Relaxed point defects in Y3Ni6Sn5 (Immm)

Each is one defect in a periodic cell, named by the atoms that it adds and removes. Nearby atoms may have rearranged, and its site needn't be the most stable one. Unless it was free, the lattice is the bulk crystal's, which may come from another functional.

One interstitial H atom (HNi18Sn15Y9), relaxed in r2SCAN with the lattice free:
43
Lattice="-0.0042 -9.6256 0 6.4531 -4.8099 -6.1767 6.4531 -4.8099 6.1767" pbc="T T T"
Y 6.46 -14.319 -6.163
Ni 6.472 -11.735 -4.699
Ni 6.488 -7.479 -4.704
Sn 8.627 -12.902 -4.053
Sn 4.324 -6.311 -4.072
Sn 4.313 -3.265 -4.054
Sn 8.647 -15.946 -3.993
Y 4.343 -9.592 -3.866
Y 8.616 -9.622 -3.856
Y 6.461 -14.413 -2.28
Sn 6.466 -11.128 -2.08
Sn 6.475 -8.077 -2.082
Ni 4.313 -12.294 -1.406
Ni 8.622 -12.285 -1.419
Ni 4.317 -6.922 -1.412
Ni 8.626 -6.925 -1.377
Ni 10.786 -16.217 0.014
Sn 8.626 -14.405 0.014
Ni 10.749 -12.65 0.014
Ni 6.471 -12.628 0.014
Y 4.308 -9.612 0.014
Y 8.624 -9.615 0.014
Ni 2.163 -6.612 0.014
Ni 6.467 -6.577 0.014
Sn 0.017 -4.832 0.014
Sn 4.308 -4.796 0.014
Ni 2.177 -2.92 0.014
H 0.584 -2.127 0.014
Ni 4.313 -12.294 1.434
Ni 8.622 -12.285 1.446
Ni 4.317 -6.922 1.44
Ni 8.626 -6.925 1.405
Sn 6.466 -11.128 2.108
Sn 6.475 -8.077 2.11
Y 6.461 -14.413 2.308
Y 4.343 -9.592 3.894
Y 8.616 -9.622 3.884
Sn 8.647 -15.946 4.021
Sn 8.627 -12.902 4.08
Sn 4.324 -6.311 4.1
Sn 4.313 -3.265 4.082
Ni 6.472 -11.735 4.727
Ni 6.488 -7.479 4.732

One Ni vacancy (Ni23Sn20Y12), relaxed in r2SCAN:
55
Lattice="-6.4713 4.8047 6.1452 -6.4713 4.8047 -6.1452 -17.2568 0 0" pbc="T T T"
Sn -12.909 3.283 -4.061
Sn -17.257 6.305 -4.09
Sn -12.938 6.345 -4.054
Sn -21.63 3.302 -4.031
Sn -8.61 3.272 -4.031
Sn -21.591 6.338 -4.004
Sn -8.625 6.334 -4.033
Y -19.378 4.778 -2.337
Y -15.12 4.776 -2.334
Y -10.795 4.811 -2.296
Y -23.742 4.859 -2.225
Sn -23.732 8.052 -1.83
Ni -17.259 2.689 -1.471
Ni -12.959 2.661 -1.438
Ni -8.632 2.656 -1.396
Ni -4.305 2.656 -1.408
Ni -25.956 6.941 -1.411
Ni -21.519 6.928 -1.387
Ni -17.233 6.925 -1.422
Ni -12.958 6.918 -1.398
Y -13.05 0.045 0
Y -8.549 0.026 0
Y -17.276 0.059 0
Ni -19.381 3.03 0
Ni -15.129 2.99 0
Ni -10.808 3.06 0
Ni -6.461 3.092 0
Sn -21.499 4.785 0
Sn -17.248 4.784 0
Sn -12.972 4.776 0
Sn -8.686 4.803 0
Ni -19.363 6.565 0
Ni -15.105 6.556 0
Ni -10.83 6.625 0
Y -17.217 9.595 0
Ni -12.959 2.661 1.438
Ni -8.632 2.656 1.396
Ni -4.305 2.656 1.408
Ni -25.956 6.941 1.411
Ni -21.519 6.928 1.387
Ni -17.233 6.925 1.422
Ni -12.958 6.918 1.398
Ni -17.259 2.689 1.471
Sn -23.732 8.052 1.83
Y -23.742 4.859 2.225
Y -19.378 4.778 2.337
Y -15.12 4.776 2.334
Y -10.795 4.811 2.296
Sn -21.63 3.302 4.031
Sn -8.61 3.272 4.031
Sn -21.591 6.338 4.004
Sn -8.625 6.334 4.033
Sn -12.909 3.283 4.061
Sn -17.257 6.305 4.09
Sn -12.938 6.345 4.054
